Relaxed crystal structures

V2Re (I4/mmm), relaxed in LDA:
{"group": "I4/mmm", "cell": {"a": 2.962, "c": 8.885}, "sites": [["Re", "2a", 0, 0, 0], ["V", "4e", 0, 0, 0.3326]]}

V2W (I4/mmm), relaxed in r2SCAN:
{"group": "I4/mmm", "cell": {"a": 3.049, "c": 9.081}, "sites": [["W", "2a", 0, 0, 0], ["V", "4e", 0, 0, 0.3325]]}

V2W (P-3m1), no spin, relaxed in r2SCAN:
{"group": "P-3m1", "cell": {"a": 4.265, "c": 2.692}, "sites": [["V", "2d", "1/3", "2/3", 0.3256], ["W", "1a", 0, 0, 0]]}

V2W (Fmmm), relaxed in r2SCAN:
{"group": "Fmmm", "cell": {"a": 3.064, "b": 4.396, "c": 12.627}, "sites": [["W", "4a", 0, 0, 0], ["V", "8i", 0, 0, 0.3288]]}

V2W (Cmme), relaxed in r2SCAN:
{"group": "Cmme", "cell": {"a": 3.083, "b": 4.412, "c": 12.518}, "sites": [["W", "4g", 0, 0.25, 0.0904], ["V", "4g", 0, 0.25, 0.737], ["V", "4g", 0, 0.25, 0.421]]}
